Relaxed structures: MgSe0.8125Te0.1875/ZnTe on ZnTe(001)

Each layer is strained to the substrate's lattice, and an alloy is one quasirandom cell.

A superlattice of the two layers (Mg24Se20Te28Zn24), relaxed in r2SCAN:
96
Lattice="8.6083 0 0 0 8.6083 0 0 0 36.1127" pbc="T T T"
Mg 0 0.03 0.799
Mg 4.304 0.002 0.831
Mg 0 4.273 0.799
Mg 4.304 4.299 0.831
Se 2.139 0.029 2.252
Se 6.469 0.029 2.252
Se 2.139 4.272 2.252
Se 6.469 4.272 2.252
Mg 2.055 6.453 3.631
Mg 6.553 6.453 3.631
Mg 2.16 2.149 3.744
Mg 6.449 2.15 3.744
Se 0 2.151 5.156
Se 4.304 2.151 5.209
Se 0 6.455 5.161
Te 4.304 6.456 5.207
Mg 0 0.004 6.59
Mg 0 4.296 6.59
Mg 4.304 0.107 6.776
Mg 4.304 4.195 6.776
Se 2.086 0.014 8.108
Se 6.523 0.014 8.108
Se 2.086 4.287 8.108
Se 6.522 4.287 8.108
Mg 2.036 6.456 9.533
Mg 6.573 6.455 9.533
Mg 2.022 2.151 9.556
Mg 6.586 2.151 9.556
Se 0 2.149 11.114
Te 4.304 2.148 11.104
Se 0 6.454 11.112
Te 4.304 6.452 11.103
Mg 0 0.011 12.557
Mg 0 4.289 12.557
Mg 4.304 4.302 12.809
Mg 4.304 8.603 12.81
Se 2.075 0.024 14.107
Se 6.533 0.024 14.107
Se 2.075 4.275 14.107
Se 6.534 4.275 14.107
Mg 1.995 6.453 15.479
Mg 6.613 6.453 15.479
Mg 2.116 2.149 15.591
Mg 6.492 2.149 15.591
Se 4.304 2.151 16.99
Te 4.304 6.455 16.982
Se 0 2.151 17.057
Se 0 6.455 17.079
Zn 0 0.015 18.382
Zn 4.304 0.09 18.403
Zn 4.304 4.213 18.403
Zn 0 4.288 18.382
Te 2.147 0.02 19.915
Te 6.461 0.02 19.915
Te 2.147 4.281 19.915
Te 6.462 4.281 19.915
Zn 2.156 6.455 21.419
Zn 6.452 6.455 21.419
Zn 2.142 2.151 21.464
Zn 6.466 2.151 21.464
Te 0 2.15 22.995
Te 4.304 2.15 22.977
Te 0 6.454 22.95
Te 4.304 6.454 22.956
Zn 0 4.314 24.502
Zn 4.304 4.308 24.5
Zn 0 8.594 24.502
Zn 4.304 8.6 24.5
Te 2.152 4.307 26.027
Te 6.456 4.307 26.027
Te 2.152 8.603 26.027
Te 6.456 8.604 26.027
Zn 2.151 2.151 27.555
Zn 6.457 2.151 27.555
Zn 2.151 6.455 27.558
Zn 6.457 6.455 27.558
Te 0 2.149 29.09
Te 4.304 2.149 29.084
Te 0 6.453 29.09
Te 4.304 6.453 29.082
Zn 0 4.302 30.625
Zn 4.304 4.304 30.614
Zn 0 8.604 30.625
Zn 4.304 8.602 30.614
Te 2.156 4.307 32.148
Te 6.451 4.307 32.148
Te 2.156 8.603 32.148
Te 6.451 8.603 32.148
Zn 2.168 2.151 33.673
Zn 6.44 2.151 33.673
Zn 2.156 6.455 33.69
Zn 6.452 6.455 33.69
Te 0 2.151 35.17
Te 4.304 2.15 35.218
Te 0 6.455 35.221
Te 4.304 6.455 35.228
